Relaxed structures from a DFT study of these cases:
- GeCl4 adsorbed on dried amorphous SiO2, with strained, exposed Si and 1.4 free OH per nm²
- the reaction GeCl4 → GeCl3* + Cl* (opening one of the surface's Si-O bonds) on dried amorphous SiO2, with strained, exposed Si and 1.4 free OH per nm²
- the reaction GeCl4 → GeCl3* + Cl* on dried amorphous SiO2, with strained, exposed Si and 1.4 free OH per nm²
- the reaction O-H* + GeCl4 → O-GeCl3* + HCl on dried amorphous SiO2, with strained, exposed Si and 1.4 free OH per nm²

They can include metastable forms and reference structures, such as a clean host or a free molecule. Learned potentials proposed many of the starting structures, and made any amorphous part.

A slab (Cl4GeH8O58Si29), relaxed in r2SCAN+rVV10 with the first 34 atoms held:
100
Lattice="12.0481 0 0 -0.1842 12.0409 0 0 0 27.5" pbc="T T F"
H 6.495 8.504 6
H 1.397 2.37 6.221
H 5.891 4.253 6.189
H 11.44 11.547 6.236
O 0.269 11.59 6.618
O 0.771 2.226 6.933
O 8.161 3.645 7.092
H 10.634 4.226 7.212
Si 6.606 3.958 7.436
Si 6.571 8.685 7.449
Si 0.771 0.764 7.654
O 7.192 10.182 7.744
H 2.94 4.14 7.884
Si 9.444 3.98 8.027
O 5.941 2.668 8.148
O 7.549 7.546 8.092
O 5.076 8.57 8.086
O 2.237 0.405 8.21
O 6.488 5.182 8.481
O 9.145 0.083 8.704
O 11.695 0.874 8.784
O 9.067 5.368 8.81
O 3.884 10.753 8.875
O 9.703 2.679 8.951
Si 7.654 6.183 8.968
Si 7.948 10.878 9
Si 3.326 0.06 9.346
Si 10.2 1.178 9.301
Si 4.285 9.267 9.312
O 8.806 9.659 9.647
O 2.968 8.441 9.835
O 6.863 11.426 10.101
O 5.329 9.28 10.562
O 2.308 11.819 10.685
Si 2.976 4.294 9.355
O 3.069 5.886 9.52
Si 5.34 2.507 9.635
O 4.484 1.143 9.652
O 4.332 3.698 10.007
O 1.742 3.643 10.208
O 7.392 6.404 10.551
Si 2.862 7.041 10.602
O 6.589 2.654 10.65
O 10.469 1.076 10.869
O 1.404 6.8 11.27
Si 9.109 9.526 11.279
O 9.173 3.247 11.534
O 4.094 7.122 11.666
O 10.525 10.163 11.735
Si 7.072 11.625 11.681
O 8.118 0.94 11.842
Si 7.738 2.518 11.754
Si 1.368 3.323 11.766
O 9.013 7.995 11.784
Si 10.455 2.297 11.921
O 11.81 3.157 11.886
Si 7.739 7.006 12.013
Si 5.05 8.42 11.954
O 7.952 10.338 12.084
Si 2.03 0.293 12.163
O 2.093 1.934 12.229
O 6.447 7.856 12.525
O 0.314 11.911 12.499
O 5.793 11.93 12.641
O 1.774 4.632 12.678
Si 1.202 6.174 12.756
O 4.316 9.388 13.012
Si 11.339 10.757 13.016
O 8.063 5.879 13.133
O 7.235 2.964 13.194
O 10.205 1.599 13.337
O 11.737 6.134 13.339
O 2.824 11.638 13.256
O 0.227 9.555 13.57
O 1.948 7.307 13.681
Si 3.614 10.438 14.024
O 10.263 11.334 14.148
Si 9.334 0.521 14.234
Si 6.263 0.084 14.275
Cl 4.702 4.988 14.3
O 7.697 11.722 14.307
Si 1.209 8.577 14.422
Si 7.548 2.65 14.758
Si 8.276 5.705 14.754
Si 11.41 6.355 14.942
O 2.479 9.557 14.872
O 4.856 11.178 14.862
O 6.259 1.581 14.985
O 9.807 6.152 15.107
O 8.825 1.739 15.261
O 7.884 4.173 15.266
H 6.417 6.719 15.435
O 0.108 7.774 15.376
O 7.366 6.761 15.573
Cl 2.486 2.828 15.815
O 0.105 5.233 15.849
H 11.727 4.376 15.928
Ge 3.857 4.4 16.163
Cl 2.975 6.098 17.049
Cl 5.379 3.709 17.464

A slab (Cl4GeH8O58Si29), relaxed in r2SCAN+rVV10 with the first 34 atoms held:
100
Lattice="12.0481 0 0 -0.1842 12.0409 0 0 0 27.5" pbc="T T F"
H 6.495 8.504 6
H 1.397 2.37 6.221
H 5.891 4.253 6.189
H 11.44 11.547 6.236
O 0.269 11.59 6.618
O 0.771 2.226 6.933
O 8.161 3.645 7.092
H 10.634 4.226 7.212
Si 6.606 3.958 7.436
Si 6.571 8.685 7.449
Si 0.771 0.764 7.654
O 7.192 10.182 7.744
H 2.94 4.14 7.884
Si 9.444 3.98 8.027
O 5.941 2.668 8.148
O 7.549 7.546 8.092
O 5.076 8.57 8.086
O 2.237 0.405 8.21
O 6.488 5.182 8.481
O 9.145 0.083 8.704
O 11.695 0.874 8.784
O 9.067 5.368 8.81
O 3.884 10.753 8.875
O 9.703 2.679 8.951
Si 7.654 6.183 8.968
Si 7.948 10.878 9
Si 3.326 0.06 9.346
Si 10.2 1.178 9.301
Si 4.285 9.267 9.312
O 8.806 9.659 9.647
O 2.968 8.441 9.835
O 6.863 11.426 10.101
O 5.329 9.28 10.562
O 2.308 11.819 10.685
Si 2.977 4.294 9.356
O 3.07 5.887 9.522
Si 5.341 2.507 9.636
O 4.485 1.142 9.652
O 4.333 3.698 10.006
O 1.743 3.644 10.208
O 7.388 6.406 10.551
Si 2.863 7.041 10.604
O 6.588 2.653 10.656
O 10.467 1.072 10.869
O 1.404 6.801 11.27
Si 9.113 9.529 11.276
O 9.175 3.244 11.531
O 4.098 7.123 11.665
O 10.528 10.167 11.73
Si 7.071 11.624 11.68
O 8.119 0.937 11.844
Si 7.74 2.516 11.756
Si 1.368 3.324 11.767
O 9.015 7.997 11.783
Si 10.455 2.293 11.921
O 11.81 3.151 11.884
Si 7.738 7.011 12.009
Si 5.05 8.421 11.956
O 7.955 10.338 12.084
Si 2.033 0.297 12.163
O 2.097 1.937 12.228
O 6.455 7.872 12.529
O 0.316 11.917 12.499
O 5.794 11.928 12.642
O 1.763 4.634 12.678
Si 1.196 6.176 12.757
O 4.317 9.389 13.014
Si 11.342 10.76 13.011
O 8.063 5.897 13.139
O 7.251 2.962 13.201
O 10.202 1.595 13.337
O 11.73 6.138 13.341
O 2.828 11.639 13.255
O 0.23 9.558 13.562
O 1.942 7.311 13.678
Si 3.613 10.439 14.025
Cl 4.71 4.779 14.141
O 10.263 11.328 14.146
Si 9.334 0.516 14.235
Si 6.264 0.082 14.275
O 7.697 11.71 14.31
Si 1.207 8.58 14.42
Si 7.555 2.645 14.766
Si 8.256 5.693 14.758
Si 11.394 6.369 14.941
O 2.476 9.56 14.871
O 4.86 11.172 14.863
O 6.264 1.577 14.984
O 9.784 6.191 15.096
O 8.828 1.726 15.267
O 7.914 4.162 15.274
H 7.133 7.529 15.379
O 0.096 7.787 15.37
O 7.21 6.599 15.597
Cl 2.465 2.863 15.889
H 11.704 4.392 15.943
O 0.073 5.253 15.864
Ge 3.911 4.407 16.064
Cl 3.084 6.185 16.844
Cl 5.412 3.749 17.408

A slab (Cl4GeH8O58Si29), relaxed in r2SCAN+rVV10 with the first 34 atoms held:
100
Lattice="12.0481 0 0 -0.1842 12.0409 0 0 0 27.5" pbc="T T F"
H 6.495 8.504 6
H 1.397 2.37 6.221
H 5.891 4.253 6.189
H 11.44 11.547 6.236
O 0.269 11.59 6.618
O 0.771 2.226 6.933
O 8.161 3.645 7.092
H 10.634 4.226 7.212
Si 6.606 3.958 7.436
Si 6.571 8.685 7.449
Si 0.771 0.764 7.654
O 7.192 10.182 7.744
H 2.94 4.14 7.884
Si 9.444 3.98 8.027
O 5.941 2.668 8.148
O 7.549 7.546 8.092
O 5.076 8.57 8.086
O 2.237 0.405 8.21
O 6.488 5.182 8.481
O 9.145 0.083 8.704
O 11.695 0.874 8.784
O 9.067 5.368 8.81
O 3.884 10.753 8.875
O 9.703 2.679 8.951
Si 7.654 6.183 8.968
Si 7.948 10.878 9
Si 3.326 0.06 9.346
Si 10.2 1.178 9.301
Si 4.285 9.267 9.312
O 8.806 9.659 9.647
O 2.968 8.441 9.835
O 6.863 11.426 10.101
O 5.329 9.28 10.562
O 2.308 11.819 10.685
Si 2.983 4.291 9.355
O 3.078 5.884 9.516
Si 5.343 2.503 9.634
O 4.485 1.141 9.651
O 4.339 3.696 10.009
O 1.749 3.638 10.205
O 6.6 2.633 10.641
O 7.392 6.402 10.553
Si 2.87 7.038 10.597
O 10.459 1.075 10.87
O 1.411 6.796 11.263
Si 9.109 9.525 11.276
O 9.17 3.24 11.551
O 4.102 7.117 11.661
O 10.523 10.167 11.72
Si 7.066 11.619 11.683
Si 7.733 2.515 11.761
Si 1.372 3.319 11.764
O 9.014 7.994 11.786
O 8.111 0.934 11.878
Si 10.46 2.294 11.927
O 11.813 3.156 11.874
Si 7.739 7.005 12.013
Si 5.051 8.417 11.955
O 7.951 10.334 12.085
Si 2.027 0.29 12.163
O 2.093 1.93 12.229
O 6.456 7.868 12.527
O 0.312 11.905 12.498
O 5.785 11.915 12.641
O 1.793 4.628 12.67
Si 1.21 6.166 12.746
O 4.31 9.379 13.014
Si 11.329 10.757 13.009
O 8.071 5.891 13.143
O 7.199 2.981 13.186
O 10.22 1.583 13.336
O 11.744 6.117 13.322
O 2.823 11.632 13.252
O 0.204 9.546 13.563
O 1.94 7.306 13.678
Si 3.602 10.429 14.023
O 10.24 11.318 14.136
Si 9.32 0.517 14.219
Si 6.251 0.074 14.276
O 7.682 11.702 14.324
Si 1.19 8.574 14.413
Si 7.517 2.646 14.745
Cl 4.498 5.435 14.784
Si 8.293 5.664 14.753
Si 11.431 6.315 14.929
O 2.455 9.558 14.861
O 4.845 11.168 14.864
O 6.239 1.574 14.977
O 9.828 6.113 15.088
O 8.8 1.742 15.227
O 7.831 4.167 15.274
O 0.094 7.762 15.365
O 7.318 6.638 15.613
H 7.456 7.587 15.556
O 0.05 5.135 15.809
H 0.911 5.302 16.205
Cl 5.113 8.422 16.622
Ge 4.607 6.36 16.681
Cl 2.611 6.366 17.473
Cl 5.776 5.254 18.044

A slab (Cl4GeH8O58Si29), relaxed in r2SCAN+rVV10 with the first 34 atoms held:
100
Lattice="12.0481 0 0 -0.1842 12.0409 0 0 0 27.5" pbc="T T F"
H 6.495 8.504 6
H 1.397 2.37 6.221
H 5.891 4.253 6.189
H 11.44 11.547 6.236
O 0.269 11.59 6.618
O 0.771 2.226 6.933
O 8.161 3.645 7.092
H 10.634 4.226 7.212
Si 6.606 3.958 7.436
Si 6.571 8.685 7.449
Si 0.771 0.764 7.654
O 7.192 10.182 7.744
H 2.94 4.14 7.884
Si 9.444 3.98 8.027
O 5.941 2.668 8.148
O 7.549 7.546 8.092
O 5.076 8.57 8.086
O 2.237 0.405 8.21
O 6.488 5.182 8.481
O 9.145 0.083 8.704
O 11.695 0.874 8.784
O 9.067 5.368 8.81
O 3.884 10.753 8.875
O 9.703 2.679 8.951
Si 7.654 6.183 8.968
Si 7.948 10.878 9
Si 3.326 0.06 9.346
Si 10.2 1.178 9.301
Si 4.285 9.267 9.312
O 8.806 9.659 9.647
O 2.968 8.441 9.835
O 6.863 11.426 10.101
O 5.329 9.28 10.562
O 2.308 11.819 10.685
Si 2.919 4.277 9.375
Si 5.334 2.525 9.637
O 3.004 5.869 9.57
O 4.498 1.14 9.662
O 4.285 3.682 10.005
O 1.684 3.612 10.238
O 7.39 6.453 10.535
O 6.597 2.769 10.63
Si 2.86 7.051 10.637
O 10.44 1.039 10.893
Si 9.236 9.544 11.216
O 1.434 6.826 11.373
O 10.77 10.011 11.411
Si 7.736 2.6 11.749
O 9.233 3.23 11.65
O 4.121 7.135 11.672
Si 7.168 11.651 11.665
O 8.067 1.032 11.792
Si 1.349 3.267 11.811
O 9.056 8.041 11.764
Si 7.759 7.093 11.969
Si 5.06 8.444 11.956
Si 10.422 2.166 12.057
O 11.819 2.98 12.056
O 8.204 10.482 12.066
Si 2.093 0.287 12.174
O 2.159 1.919 12.249
O 6.49 7.957 12.502
O 0.378 11.871 12.461
O 1.761 4.584 12.701
Si 11.521 10.556 12.744
O 5.937 11.823 12.705
Si 1.231 6.13 12.832
O 4.337 9.394 13.033
O 8.078 5.976 13.078
O 7.198 3.108 13.159
O 0.476 9.4 13.264
O 2.897 11.653 13.268
O 11.756 6.109 13.396
O 10.07 1.464 13.499
O 2.025 7.182 13.813
O 10.309 10.929 13.765
Si 3.672 10.455 14.054
Si 6.344 0.118 14.312
Si 9.633 0.135 14.361
Si 1.289 8.54 14.38
O 7.817 11.895 14.498
Si 8.162 5.937 14.705
Si 7.238 2.957 14.754
O 6.149 1.667 14.868
O 2.517 9.559 14.873
O 4.929 11.191 14.89
Si 11.356 6.433 14.964
O 9.739 6.192 15.093
O 7.368 4.556 15.16
O 0.057 7.89 15.292
O 7.409 7.172 15.43
H 6.453 7.137 15.485
O 8.433 2.384 15.726
O 0.018 5.402 15.994
Cl 10.489 0.283 16.214
H 11.582 4.61 16.237
Ge 8.214 2.249 17.464
Cl 6.585 3.49 18.047
Cl 7.66 0.299 18.058
Cl 9.965 2.962 18.408

A slab (Cl4GeH8O58Si29), relaxed in r2SCAN+rVV10 with the first 34 atoms held:
100
Lattice="12.0481 0 0 -0.1842 12.0409 0 0 0 27.5" pbc="T T F"
H 6.495 8.504 6
H 1.397 2.37 6.221
H 5.891 4.253 6.189
H 11.44 11.547 6.236
O 0.269 11.59 6.618
O 0.771 2.226 6.933
O 8.161 3.645 7.092
H 10.634 4.226 7.212
Si 6.606 3.958 7.436
Si 6.571 8.685 7.449
Si 0.771 0.764 7.654
O 7.192 10.182 7.744
H 2.94 4.14 7.884
Si 9.444 3.98 8.027
O 5.941 2.668 8.148
O 7.549 7.546 8.092
O 5.076 8.57 8.086
O 2.237 0.405 8.21
O 6.488 5.182 8.481
O 9.145 0.083 8.704
O 11.695 0.874 8.784
O 9.067 5.368 8.81
O 3.884 10.753 8.875
O 9.703 2.679 8.951
Si 7.654 6.183 8.968
Si 7.948 10.878 9
Si 3.326 0.06 9.346
Si 10.2 1.178 9.301
Si 4.285 9.267 9.312
O 8.806 9.659 9.647
O 2.968 8.441 9.835
O 6.863 11.426 10.101
O 5.329 9.28 10.562
O 2.308 11.819 10.685
Si 2.977 4.292 9.356
O 3.067 5.885 9.523
Si 5.341 2.506 9.635
O 4.485 1.142 9.652
O 4.333 3.697 10.006
O 1.744 3.639 10.207
O 6.593 2.647 10.647
O 7.389 6.406 10.55
Si 2.867 7.041 10.604
O 10.464 1.076 10.869
O 1.412 6.807 11.28
Si 9.111 9.527 11.276
O 9.17 3.243 11.549
O 4.103 7.119 11.664
O 10.526 10.167 11.726
Si 7.069 11.622 11.682
Si 7.733 2.517 11.76
Si 1.368 3.321 11.767
O 9.016 7.996 11.783
O 8.112 0.938 11.858
Si 10.457 2.294 11.926
O 11.81 3.157 11.881
Si 7.741 7.007 12.009
Si 5.054 8.418 11.956
O 7.954 10.337 12.084
Si 2.032 0.292 12.163
O 2.092 1.932 12.23
O 6.459 7.869 12.529
O 0.32 11.901 12.505
O 5.792 11.92 12.646
O 1.787 4.629 12.675
Si 1.212 6.169 12.761
O 4.315 9.382 13.014
Si 11.337 10.752 13.013
O 8.073 5.888 13.133
O 7.211 2.97 13.193
O 10.214 1.578 13.333
O 11.746 6.13 13.34
O 2.837 11.641 13.251
O 0.211 9.536 13.56
O 1.954 7.299 13.698
Si 3.612 10.436 14.021
O 10.256 11.317 14.147
Si 9.333 0.513 14.231
Si 6.263 0.075 14.28
O 7.694 11.702 14.32
Si 1.202 8.575 14.42
Si 8.281 5.677 14.748
Si 7.538 2.643 14.753
Cl 4.465 5.036 14.847
Si 11.414 6.337 14.944
O 2.462 9.568 14.86
O 4.859 11.163 14.868
O 6.256 1.572 14.989
O 9.804 6.169 15.087
O 8.816 1.735 15.242
O 7.866 4.165 15.269
O 0.111 7.769 15.382
H 7.297 7.566 15.46
O 7.252 6.615 15.583
O -0.007 5.145 15.834
H 0.852 5.275 16.247
Ge 4.535 5.856 16.794
Cl 4.699 7.967 16.774
Cl 2.645 5.446 17.722
Cl 5.976 4.927 18.02

A slab (Cl4GeH8O58Si29), relaxed in r2SCAN+rVV10 with the first 34 atoms held:
100
Lattice="12.0481 0 0 -0.1842 12.0409 0 0 0 27.5" pbc="T T F"
H 6.495 8.504 6
H 1.397 2.37 6.221
H 5.891 4.253 6.189
H 11.44 11.547 6.236
O 0.269 11.59 6.618
O 0.771 2.226 6.933
O 8.161 3.645 7.092
H 10.634 4.226 7.212
Si 6.606 3.958 7.436
Si 6.571 8.685 7.449
Si 0.771 0.764 7.654
O 7.192 10.182 7.744
H 2.94 4.14 7.884
Si 9.444 3.98 8.027
O 5.941 2.668 8.148
O 7.549 7.546 8.092
O 5.076 8.57 8.086
O 2.237 0.405 8.21
O 6.488 5.182 8.481
O 9.145 0.083 8.704
O 11.695 0.874 8.784
O 9.067 5.368 8.81
O 3.884 10.753 8.875
O 9.703 2.679 8.951
Si 7.654 6.183 8.968
Si 7.948 10.878 9
Si 3.326 0.06 9.346
Si 10.2 1.178 9.301
Si 4.285 9.267 9.312
O 8.806 9.659 9.647
O 2.968 8.441 9.835
O 6.863 11.426 10.101
O 5.329 9.28 10.562
O 2.308 11.819 10.685
Si 2.987 4.296 9.355
O 3.078 5.888 9.522
Si 5.343 2.501 9.634
O 4.484 1.141 9.651
O 4.343 3.698 10.008
O 1.753 3.645 10.204
O 6.606 2.617 10.635
O 7.391 6.404 10.552
Si 2.865 7.04 10.607
O 10.452 1.071 10.871
O 1.411 6.789 11.28
Si 9.115 9.526 11.273
O 9.171 3.237 11.551
O 4.1 7.122 11.667
O 10.535 10.162 11.71
Si 7.067 11.617 11.685
Si 7.733 2.516 11.762
Si 1.376 3.322 11.761
O 9.017 7.995 11.782
O 8.112 0.934 11.905
Si 10.464 2.293 11.926
O 11.816 3.154 11.866
Si 7.741 7.009 12.011
Si 5.052 8.42 11.956
O 7.961 10.338 12.084
Si 2.027 0.292 12.16
O 2.102 1.932 12.218
O 6.459 7.874 12.525
O 0.309 11.918 12.493
O 5.783 11.909 12.639
O 1.787 4.622 12.682
Si 1.208 6.161 12.769
O 4.316 9.384 13.015
Si 11.333 10.761 12.999
O 8.072 5.898 13.142
O 7.189 3.002 13.176
O 2.822 11.629 13.247
O 10.237 1.593 13.343
O 11.743 6.104 13.356
O 0.221 9.562 13.556
O 1.937 7.308 13.689
Si 3.602 10.43 14.023
O 10.226 11.319 14.109
Si 9.309 0.52 14.199
Si 6.246 0.074 14.275
O 7.675 11.699 14.33
Si 1.192 8.58 14.416
Si 7.504 2.659 14.734
Si 8.25 5.69 14.762
O 2.466 9.555 14.866
O 4.842 11.169 14.867
O 6.231 1.58 14.962
Si 11.405 6.345 14.954
O 9.795 6.131 15.11
O 8.788 1.751 15.203
O 7.827 4.173 15.276
Cl 1.847 2.018 15.428
H 7.25 7.577 15.431
O 0.074 7.79 15.36
O 7.23 6.632 15.589
O 0.117 5.269 15.893
H 11.744 4.421 16.061
Cl 0.19 11.299 16.922
Ge 0.899 1.294 17.171
Cl 11.162 2.406 17.476
Cl 2.171 1.506 18.84

A slab (H8O58Si29), relaxed in r2SCAN+rVV10 with the first 34 atoms held:
95
Lattice="12.0481 0 0 -0.1842 12.0409 0 0 0 27.5" pbc="T T F"
H 6.495 8.504 6
H 1.397 2.37 6.221
H 5.891 4.253 6.189
H 11.44 11.547 6.236
O 0.269 11.59 6.618
O 0.771 2.226 6.933
O 8.161 3.645 7.092
H 10.634 4.226 7.212
Si 6.606 3.958 7.436
Si 6.571 8.685 7.449
Si 0.771 0.764 7.654
O 7.192 10.182 7.744
H 2.94 4.14 7.884
Si 9.444 3.98 8.027
O 5.941 2.668 8.148
O 7.549 7.546 8.092
O 5.076 8.57 8.086
O 2.237 0.405 8.21
O 6.488 5.182 8.481
O 9.145 0.083 8.704
O 11.695 0.874 8.784
O 9.067 5.368 8.81
O 3.884 10.753 8.875
O 9.703 2.679 8.951
Si 7.654 6.183 8.968
Si 7.948 10.878 9
Si 3.326 0.06 9.346
Si 10.2 1.178 9.301
Si 4.285 9.267 9.312
O 8.806 9.659 9.647
O 2.968 8.441 9.835
O 6.863 11.426 10.101
O 5.329 9.28 10.562
O 2.308 11.819 10.685
Si 2.979 4.294 9.355
O 3.068 5.887 9.522
Si 5.341 2.506 9.634
O 4.484 1.142 9.652
O 4.335 3.699 10.006
O 1.747 3.64 10.205
O 6.594 2.644 10.644
O 7.395 6.403 10.553
Si 2.86 7.041 10.605
O 10.467 1.079 10.869
O 1.405 6.797 11.278
Si 9.109 9.526 11.278
O 9.172 3.247 11.539
O 4.093 7.123 11.668
O 10.524 10.165 11.729
Si 7.071 11.624 11.682
Si 7.738 2.517 11.754
Si 1.374 3.323 11.765
O 9.013 7.995 11.786
O 8.119 0.938 11.855
Si 10.46 2.301 11.92
O 11.814 3.163 11.881
Si 7.739 7.006 12.016
Si 5.05 8.42 11.954
O 7.952 10.337 12.084
Si 2.029 0.293 12.161
O 2.094 1.933 12.229
O 6.448 7.858 12.524
O 0.312 11.912 12.496
O 5.793 11.928 12.642
O 1.792 4.628 12.677
Si 1.211 6.166 12.765
O 4.316 9.386 13.013
Si 11.336 10.76 13.012
O 8.064 5.883 13.142
O 7.218 2.972 13.187
O 10.217 1.602 13.337
O 2.824 11.636 13.254
O 11.748 6.11 13.353
O 0.224 9.558 13.565
O 1.947 7.308 13.687
Si 3.611 10.436 14.023
O 10.257 11.336 14.141
Si 9.331 0.528 14.225
Si 6.26 0.081 14.277
O 7.695 11.724 14.312
Si 1.201 8.579 14.419
Si 7.529 2.65 14.749
Si 8.274 5.698 14.761
O 2.474 9.558 14.869
O 4.854 11.174 14.862
O 6.252 1.579 14.985
Si 11.42 6.342 14.954
O 9.817 6.104 15.114
O 8.819 1.756 15.241
O 7.817 4.179 15.273
O 0.094 7.779 15.367
H 6.437 6.715 15.539
O 7.392 6.773 15.586
O 0.138 5.254 15.881
H 11.766 4.4 16.003

A slab (H8O58Si29), relaxed in r2SCAN+rVV10 with the first 34 atoms held:
95
Lattice="12.0481 0 0 -0.1842 12.0409 0 0 0 27.5" pbc="T T F"
H 6.495 8.504 6
H 1.397 2.37 6.221
H 5.891 4.253 6.189
H 11.44 11.547 6.236
O 0.269 11.59 6.618
O 0.771 2.226 6.933
O 8.161 3.645 7.092
H 10.634 4.226 7.212
Si 6.606 3.958 7.436
Si 6.571 8.685 7.449
Si 0.771 0.764 7.654
O 7.192 10.182 7.744
H 2.94 4.14 7.884
Si 9.444 3.98 8.027
O 5.941 2.668 8.148
O 7.549 7.546 8.092
O 5.076 8.57 8.086
O 2.237 0.405 8.21
O 6.488 5.182 8.481
O 9.145 0.083 8.704
O 11.695 0.874 8.784
O 9.067 5.368 8.81
O 3.884 10.753 8.875
O 9.703 2.679 8.951
Si 7.654 6.183 8.968
Si 7.948 10.878 9
Si 3.326 0.06 9.346
Si 10.2 1.178 9.301
Si 4.285 9.267 9.312
O 8.806 9.659 9.647
O 2.968 8.441 9.835
O 6.863 11.426 10.101
O 5.329 9.28 10.562
O 2.308 11.819 10.685
Si 2.98 4.293 9.355
O 3.065 5.886 9.523
Si 5.341 2.505 9.634
O 4.483 1.143 9.652
O 4.338 3.7 10.006
O 1.749 3.636 10.205
O 6.598 2.639 10.641
O 7.395 6.402 10.553
Si 2.86 7.041 10.605
O 10.465 1.076 10.869
O 1.404 6.798 11.28
Si 9.11 9.525 11.278
O 9.173 3.244 11.543
O 4.093 7.122 11.668
O 10.526 10.162 11.727
Si 7.071 11.622 11.682
Si 7.737 2.516 11.755
Si 1.375 3.321 11.764
O 9.013 7.994 11.786
O 8.118 0.937 11.864
Si 10.461 2.297 11.922
O 11.815 3.16 11.878
Si 7.738 7.006 12.016
Si 5.049 8.419 11.954
O 7.955 10.337 12.084
Si 2.029 0.291 12.162
O 2.095 1.931 12.231
O 6.448 7.859 12.523
O 0.312 11.911 12.495
O 5.793 11.923 12.643
O 1.792 4.627 12.676
Si 1.211 6.165 12.766
O 4.313 9.385 13.012
Si 11.336 10.758 13.01
O 8.062 5.885 13.144
O 7.212 2.977 13.185
O 10.223 1.596 13.337
O 2.823 11.634 13.255
O 11.749 6.106 13.358
O 0.225 9.556 13.562
O 1.948 7.306 13.689
Si 3.61 10.435 14.024
O 10.255 11.331 14.138
Si 9.33 0.523 14.223
Si 6.26 0.077 14.278
O 7.694 11.717 14.32
Si 1.201 8.578 14.419
Si 7.525 2.65 14.746
Si 8.27 5.698 14.763
O 2.473 9.556 14.871
O 4.853 11.171 14.864
O 6.249 1.577 14.981
Si 11.416 6.343 14.957
O 9.811 6.11 15.114
O 8.816 1.755 15.233
O 7.812 4.178 15.274
O 0.093 7.78 15.367
H 6.432 6.672 15.591
O 7.385 6.768 15.591
O 0.126 5.254 15.89
H 11.732 4.416 16.038

A slab (Cl4GeH8O58Si29), relaxed in r2SCAN+rVV10 with the first 34 atoms held:
100
Lattice="12.0481 0 0 -0.1842 12.0409 0 0 0 27.5" pbc="T T F"
H 6.495 8.504 6
H 1.397 2.37 6.221
H 5.891 4.253 6.189
H 11.44 11.547 6.236
O 0.269 11.59 6.618
O 0.771 2.226 6.933
O 8.161 3.645 7.092
H 10.634 4.226 7.212
Si 6.606 3.958 7.436
Si 6.571 8.685 7.449
Si 0.771 0.764 7.654
O 7.192 10.182 7.744
H 2.94 4.14 7.884
Si 9.444 3.98 8.027
O 5.941 2.668 8.148
O 7.549 7.546 8.092
O 5.076 8.57 8.086
O 2.237 0.405 8.21
O 6.488 5.182 8.481
O 9.145 0.083 8.704
O 11.695 0.874 8.784
O 9.067 5.368 8.81
O 3.884 10.753 8.875
O 9.703 2.679 8.951
Si 7.654 6.183 8.968
Si 7.948 10.878 9
Si 3.326 0.06 9.346
Si 10.2 1.178 9.301
Si 4.285 9.267 9.312
O 8.806 9.659 9.647
O 2.968 8.441 9.835
O 6.863 11.426 10.101
O 5.329 9.28 10.562
O 2.308 11.819 10.685
Si 2.919 4.278 9.375
Si 5.334 2.525 9.637
O 3.005 5.87 9.571
O 4.498 1.14 9.662
O 4.284 3.681 10.005
O 1.684 3.613 10.239
O 7.389 6.454 10.535
O 6.597 2.77 10.63
Si 2.859 7.051 10.638
O 10.442 1.04 10.893
Si 9.237 9.545 11.216
O 1.433 6.827 11.374
O 10.771 10.011 11.408
O 9.235 3.23 11.649
Si 7.738 2.6 11.747
O 4.119 7.138 11.674
Si 7.169 11.652 11.664
O 8.07 1.032 11.787
Si 1.35 3.267 11.812
O 9.057 8.043 11.765
Si 7.759 7.094 11.968
Si 5.06 8.445 11.957
Si 10.423 2.166 12.057
O 11.819 2.98 12.057
O 8.204 10.483 12.066
Si 2.093 0.289 12.173
O 2.161 1.92 12.249
O 6.49 7.957 12.502
O 0.379 11.871 12.461
O 1.762 4.584 12.702
Si 11.522 10.555 12.742
O 5.94 11.829 12.706
Si 1.231 6.13 12.833
O 4.341 9.397 13.034
O 8.079 5.977 13.076
O 7.202 3.104 13.16
O 0.479 9.4 13.261
O 2.898 11.655 13.269
O 11.757 6.108 13.4
O 10.072 1.463 13.5
O 2.026 7.183 13.814
O 10.31 10.927 13.761
Si 3.673 10.458 14.055
Si 6.347 0.122 14.314
Si 9.636 0.133 14.36
Si 1.29 8.541 14.38
O 7.819 11.898 14.501
Si 8.161 5.941 14.703
Si 7.243 2.96 14.754
O 6.155 1.671 14.874
O 2.518 9.561 14.873
O 4.931 11.196 14.891
Si 11.355 6.434 14.967
O 9.737 6.192 15.094
O 7.361 4.561 15.156
O 0.056 7.893 15.29
O 7.408 7.177 15.425
H 6.451 7.151 15.464
O 8.445 2.397 15.722
O 0.014 5.405 15.999
Cl 10.494 0.273 16.211
H 11.565 4.627 16.266
Ge 8.362 2.395 17.475
Cl 6.818 3.703 18.13
Cl 7.831 0.5 18.239
Cl 10.205 3.13 18.215
